Relaxed surfaces of Lu3Zr4Pd4 (I4/mmm)

Miller indices refer to the conventional cell with roughly a = 3.4 Å, c = 40.0 Å. A slab's termination, or an adsorbate's site, needn't be the most stable one. Unless it was free, the lattice is the bulk crystal's, which may come from another functional.

A (001) slab (3 Lu, 4 Pd and 4 Zr atoms), relaxed in r2SCAN:
11
Lattice="3.3349 0 0 0 3.3349 0 0 0 33.2407" pbc="T T F"
Lu 0 0 7.64
Pd 1.667 1.667 9.201
Zr 0 0 11.056
Zr 1.667 1.667 13.14
Pd 0 0 14.802
Lu 1.667 1.667 16.62
Pd 0 0 18.439
Zr 1.667 1.667 20.101
Zr 0 0 22.185
Pd 1.667 1.667 24.039
Lu 0 0 25.601
